Relaxed point defects in CsYSe2 (P63/mmc)

Each is one defect in a periodic cell, named by the atoms that it adds and removes. Nearby atoms may have rearranged, and its site needn't be the most stable one. Unless it was free, the lattice is the bulk crystal's, which may come from another functional.

One Se vacancy (Cs14Se27Y14, charge +2), relaxed in r2SCAN:
55
Lattice="8.4839 7.3473 0 -2.121 11.021 0 0 0 16.7011" pbc="T T T"
Y 0.054 7.275 0.032
Y 4.282 7.425 0.031
Y 2.036 11.014 0.036
Y 4.244 14.69 0.057
Se 6.423 6.156 1.55
Se 6.363 13.399 1.549
Se 2.158 6.068 1.562
Se -0.064 9.792 1.561
Se 4.269 9.849 1.557
Se 2.063 13.505 1.556
Cs 2.124 8.571 4.236
Cs 0.009 4.919 4.303
Cs 4.273 4.903 4.255
Cs 6.343 8.565 4.304
Cs 0.017 12.23 4.304
Cs 4.225 12.264 4.256
Cs 6.353 15.891 4.256
Se -0.001 2.45 6.782
Se 2.125 6.125 6.803
Se 6.363 6.123 6.814
Se 0 9.791 6.803
Se 4.237 9.798 6.804
Se 2.12 13.47 6.813
Se 6.362 13.468 6.813
Y 2.128 3.677 8.349
Y -2.118 11.016 8.349
Y 6.36 11.022 8.35
Y 0.007 7.345 8.355
Y 4.243 7.352 8.355
Y 2.118 11.017 8.354
Y 4.243 14.694 8.362
Se 0.011 4.885 9.883
Se 4.243 4.908 9.898
Se 2.125 8.571 9.898
Se 6.375 8.582 9.884
Se -0.009 12.245 9.883
Se 4.238 12.236 9.897
Se 6.379 15.915 9.897
Cs 6.405 6.163 12.419
Cs 6.382 13.413 12.42
Cs 2.068 13.484 12.418
Cs 0.002 2.45 12.465
Cs 2.088 6.134 12.462
Cs 0.029 9.821 12.463
Cs 4.252 9.758 12.463
Se 4.378 4.988 15.092
Se 4.101 12.306 15.091
Se 6.383 15.761 15.094
Se 2.124 8.57 15.197
Se 0.01 4.789 15.276
Se 6.458 8.627 15.273
Se -0.09 12.296 15.274
Y 2.388 3.832 16.525
Y 6.1 11.167 16.526
Y 6.37 18.063 16.525

One Y vacancy (Cs14Se28Y13, charge -3), loosely relaxed in r2SCAN:
55
Lattice="8.4839 7.3473 0 -2.121 11.021 0 0 0 16.7011" pbc="T T T"
Y 2.093 3.605 0.006
Y 4.325 7.338 0.004
Y -0.032 7.412 0.003
Se 2.12 6.121 1.498
Se 0.015 2.656 1.649
Se 4.274 9.806 1.565
Se 2.121 13.43 1.567
Se 6.339 13.485 1.561
Se 6.173 6.014 1.661
Se 0.187 9.683 1.652
Cs 6.442 8.54 4.01
Cs -0.053 12.187 4.011
Cs 6.354 15.996 4.005
Cs 4.108 4.816 4.114
Cs 0.005 5.044 4.116
Cs 2.259 8.493 4.113
Cs 4.243 12.247 4.098
Se 0.011 2.451 6.785
Se 2.121 6.122 6.834
Se 6.355 6.129 6.787
Se -0.001 9.784 6.787
Se 4.259 9.792 6.793
Se 2.11 13.455 6.793
Se 6.357 13.485 6.793
Y -2.117 11.02 8.348
Y 2.116 11.012 8.337
Y 6.377 11.017 8.337
Y 4.241 14.703 8.336
Y 2.126 3.662 8.361
Y -0.007 7.348 8.359
Y 4.251 7.353 8.359
Se 0.011 4.881 9.905
Se 4.258 4.91 9.903
Se 2.11 8.573 9.903
Se 6.369 8.579 9.908
Se 0.014 12.236 9.911
Se 4.248 12.243 9.86
Se 6.357 15.914 9.908
Cs 2.129 6.116 12.595
Cs 4.112 9.869 12.582
Cs 6.365 13.319 12.578
Cs 2.263 13.548 12.581
Cs 0.018 2.364 12.687
Cs 6.424 6.174 12.685
Cs -0.071 9.822 12.685
Se 6.185 8.68 15.045
Se 0.199 12.348 15.037
Se 6.357 15.706 15.044
Se 0.032 4.874 15.137
Se 4.251 4.929 15.127
Se 2.098 8.552 15.131
Se 4.252 12.242 15.197
Y 2.048 11.02 16.691
Y 6.401 10.951 16.695
Y 4.281 14.758 16.691

One interstitial Se atom (Cs14Se29Y14, charge -2), relaxed in r2SCAN:
57
Lattice="8.4839 7.3473 0 -2.121 11.021 0 0 0 16.7011" pbc="T T T"
Y -2.116 11.021 0.53
Se 0.009 2.777 1.424
Se 6.082 5.958 1.428
Se 0.294 9.638 1.421
Se 4.237 9.829 1.421
Se 6.341 13.447 1.424
Se 2.161 13.465 1.421
Se 2.123 6.126 1.494
Se 0.004 0.002 3.28
Cs -0.001 4.847 4.14
Cs 4.285 4.923 4.134
Cs 2.067 8.603 4.147
Cs 4.241 12.237 4.083
Cs 5.937 8.733 4.236
Cs 0.369 12.519 4.218
Cs 6.4 15.464 4.225
Se -0.011 2.488 6.837
Se 2.119 6.122 6.809
Se 6.328 6.094 6.841
Se 0.03 9.787 6.842
Se 4.177 9.84 6.926
Se 6.352 13.398 6.926
Se 2.181 13.5 6.926
Y 8.481 7.349 8.285
Y 2.109 3.676 8.382
Y 4.242 7.337 8.384
Y 0.008 7.352 8.382
Y 2.098 11.031 8.43
Y 6.363 10.995 8.43
Y 4.259 14.706 8.431
Se 0.008 4.898 9.95
Se 6.384 8.531 9.92
Se -0.042 12.25 9.919
Se 6.39 15.955 9.915
Se 4.239 4.905 9.951
Se 2.118 8.566 9.951
Se 4.244 12.247 9.991
Cs 2.123 6.123 12.494
Cs 4.317 9.751 12.541
Cs 2.048 13.433 12.544
Cs 6.373 13.561 12.544
Cs -0.007 2.405 12.579
Cs 6.414 6.141 12.578
Cs -0.035 9.832 12.577
Se 0.02 4.928 14.989
Se 4.221 4.897 14.985
Se 2.146 8.551 14.987
Se 4.253 12.247 14.998
Se 6.428 8.531 15.193
Se -0.062 12.218 15.188
Se 6.378 16.001 15.197
Y 2.126 3.692 16.598
Y 0.022 7.346 16.6
Y 4.236 7.334 16.605
Y 2.128 11.012 16.575
Y 6.382 11.032 16.584
Y 4.235 14.702 16.577

One interstitial Cs atom (Cs15Se28Y14, charge +1), relaxed in r2SCAN:
57
Lattice="8.4839 7.3473 0 -2.121 11.021 0 0 0 16.7011" pbc="T T T"
Se 4.153 9.838 1.434
Se 6.364 13.372 1.427
Se 2.2 13.517 1.428
Se -0.009 2.427 1.548
Se 2.122 6.119 1.548
Se -0.012 9.817 1.547
Se 6.387 6.12 1.554
Cs 0.063 4.767 4.147
Cs 4.332 5.025 4.148
Cs 1.995 8.578 4.148
Cs 6.36 18.361 4.109
Cs 5.652 8.869 4.179
Cs 4.238 12.247 4.15
Cs 0.586 12.749 4.172
Cs 6.515 15.149 4.169
Se -0.014 2.429 6.736
Se 2.12 6.12 6.743
Se 6.385 6.124 6.738
Se -0.015 9.821 6.744
Se 4.146 9.847 6.88
Se 6.36 13.37 6.88
Se 2.201 13.526 6.882
Y 2.117 3.694 8.339
Y 0.017 7.337 8.335
Y 4.226 7.339 8.334
Y 8.478 7.352 8.338
Y 2.091 11.049 8.395
Y 6.352 10.982 8.393
Y 4.278 14.71 8.394
Se 0.012 4.89 9.878
Se 4.242 4.917 9.878
Se 6.353 8.534 9.882
Se 2.107 8.563 9.878
Se 4.246 12.246 9.928
Se -0.03 12.27 9.88
Se 6.405 15.934 9.877
Cs -0.02 2.451 12.498
Cs 2.12 6.12 12.501
Cs 6.371 6.103 12.498
Cs 0.014 9.813 12.499
Cs 4.233 9.769 12.501
Cs 2.105 13.491 12.5
Cs 6.391 13.474 12.5
Se 0.015 4.885 15.128
Se 4.245 4.914 15.124
Se 6.357 8.538 15.114
Se 2.112 8.559 15.127
Se 4.247 12.243 15.077
Se -0.022 12.266 15.118
Se 6.402 15.925 15.115
Y 8.481 7.345 16.639
Y 2.099 11.044 16.61
Y 6.351 10.981 16.612
Y 4.277 14.704 16.61
Y 2.125 3.686 16.662
Y 0.014 7.337 16.663
Y 4.235 7.339 16.667

One interstitial Y atom (Cs14Se28Y15, charge +3), loosely relaxed in r2SCAN:
57
Lattice="8.4839 7.3473 0 -2.121 11.021 0 0 0 16.7011" pbc="T T T"
Se 6.33 6.097 1.51
Se 2.111 6.163 1.513
Se 4.281 9.791 1.509
Se 6.36 13.472 1.48
Se -0.14 2.51 1.569
Se 0.011 9.636 1.579
Y 0.007 12.241 1.562
Se 2.253 13.555 1.59
Cs -0.01 4.943 4.253
Cs 4.247 4.934 4.27
Cs 2.158 8.55 4.274
Cs 6.333 8.555 4.272
Cs 4.293 12.231 4.258
Cs 6.323 15.883 4.256
Cs 0.004 12.246 4.751
Se -0.032 2.469 6.841
Se 2.118 6.111 6.811
Se 6.375 6.127 6.81
Se -0.003 9.759 6.844
Se 4.232 9.805 6.811
Se 2.154 13.487 6.839
Se 6.363 13.47 6.814
Y 4.245 7.347 8.343
Y 2.127 3.69 8.386
Y 0.003 7.319 8.367
Y 8.468 7.342 8.389
Y 2.137 11.012 8.389
Y 6.339 11.033 8.367
Y 4.265 14.709 8.366
Se 0 4.879 9.905
Se 4.252 4.9 9.891
Se 2.123 8.564 9.89
Se 6.361 8.577 9.894
Se 0.003 12.246 9.899
Se 4.236 12.257 9.908
Se 6.381 15.922 9.905
Cs 0.022 2.42 12.435
Cs 2.13 6.12 12.385
Cs 6.359 6.129 12.385
Cs 0.014 9.832 12.429
Cs 4.24 9.788 12.384
Cs 2.085 13.469 12.432
Cs 6.367 13.471 12.387
Se -0.034 4.904 15.048
Se 4.271 12.277 15.038
Se 4.308 4.932 15.061
Se 2.114 8.495 15.061
Se 6.298 8.611 15.057
Se 6.377 15.887 15.051
Se 0.008 12.241 15.487
Y 2.15 4.034 16.469
Y 8.153 7.201 16.466
Y 2.422 10.813 16.457
Y -0.029 7.281 16.617
Y 6.316 11.081 16.622
Y 4.307 14.701 16.616
Y 4.245 7.347 16.667

Cs in place of one Y atom (Cs15Se28Y13, charge -2), relaxed in r2SCAN:
56
Lattice="8.4839 7.3473 0 -2.121 11.021 0 0 0 16.7011" pbc="T T T"
Y 2.146 3.674 -0.001
Se 2.122 6.124 1.508
Se 4.308 9.813 1.562
Se 2.105 13.409 1.566
Se 6.323 13.515 1.564
Se 0.027 2.831 1.719
Se 6.025 5.946 1.721
Se 0.328 9.593 1.722
Cs 6.429 8.566 4.075
Cs -0.027 12.192 4.077
Cs 4.243 12.25 4.121
Cs 6.341 15.976 4.071
Cs 4.053 4.778 4.174
Cs -0.004 5.122 4.177
Cs 2.327 8.464 4.174
Se 0.017 2.455 6.783
Se 6.353 6.137 6.782
Se -0.004 9.781 6.78
Se 4.266 9.803 6.804
Se 2.114 13.447 6.803
Se 6.349 13.488 6.804
Se 2.121 6.123 6.861
Y -2.116 11.021 8.346
Y 2.11 11.007 8.332
Y 6.384 11.017 8.334
Y 4.239 14.713 8.33
Y 2.131 3.656 8.361
Y -0.014 7.354 8.36
Y 4.258 7.361 8.36
Se 4.247 12.246 9.829
Se 0.023 4.882 9.887
Se 4.256 4.921 9.89
Se 2.104 8.566 9.89
Se 6.374 8.587 9.91
Se 0.018 12.234 9.912
Se 6.351 15.914 9.909
Cs 4.041 9.907 12.519
Cs 6.375 13.242 12.515
Cs 2.323 13.592 12.518
Cs 0.03 2.393 12.621
Cs 2.128 6.121 12.573
Cs 6.399 6.176 12.617
Cs -0.056 9.803 12.619
Se 6.042 8.779 14.971
Se 0.35 12.425 14.969
Se 6.345 15.536 14.972
Se 0.051 4.853 15.131
Se 4.268 4.959 15.127
Se 2.063 8.554 15.131
Se 4.25 12.244 15.183
Y -0.004 7.333 16.698
Y 4.239 7.359 16.696
Cs -2.116 11.022 16.693
Y 2.134 11.009 16.696
Y 6.375 11.037 16.696
Y 4.228 14.693 16.694

Y in place of one Cs atom (Cs13Se28Y15, charge +2), relaxed in r2SCAN:
56
Lattice="8.4839 7.3473 0 -2.121 11.021 0 0 0 16.7011" pbc="T T T"
Se 0.003 2.452 1.385
Se 2.068 6.085 1.424
Se 6.363 6.19 1.447
Se 4.303 9.773 1.423
Se -0.008 9.866 1.427
Se 2.063 13.438 1.445
Se 6.423 13.435 1.445
Cs 0.017 4.85 4.184
Cs 4.229 4.898 4.185
Cs 2.124 8.572 4.193
Cs 6.404 8.605 4.183
Cs 4.252 12.236 4.18
Cs -0.041 12.261 4.186
Cs 6.374 15.935 4.185
Se 0.002 2.448 6.935
Se 2.087 6.092 6.909
Se 6.368 6.191 6.873
Se -0.015 9.846 6.911
Se 4.289 9.785 6.902
Se 2.057 13.441 6.883
Se 6.416 13.433 6.878
Y 4.243 14.697 8.342
Y 4.203 7.305 8.393
Y -0.011 7.41 8.39
Y 2.188 10.997 8.383
Y 2.092 3.646 8.517
Y 8.467 7.386 8.516
Y 6.406 11.01 8.512
Se 4.271 4.901 9.907
Se 2.126 8.572 9.905
Se 4.229 12.264 9.902
Se 6.356 15.895 9.906
Se 0.005 4.691 10.298
Se 6.527 8.679 10.285
Se -0.201 12.354 10.318
Cs 6.354 5.99 12.498
Cs 2.271 6.214 12.498
Cs 0.008 9.621 12.499
Cs 4.094 9.873 12.499
Cs 2.253 13.531 12.5
Cs 6.251 13.551 12.499
Y 0.002 2.449 12.665
Se 0.014 4.647 14.703
Se 6.566 8.695 14.718
Se -0.206 12.356 14.715
Se 4.268 4.9 15.123
Se 2.125 8.572 15.129
Se 4.236 12.259 15.123
Se 6.361 15.902 15.125
Y 2.11 3.644 16.535
Y 8.466 7.376 16.538
Y 6.4 11.02 16.534
Y 4.173 7.283 16.657
Y -0.014 7.452 16.665
Y 2.214 10.992 16.658
Y 4.245 14.695 16.682
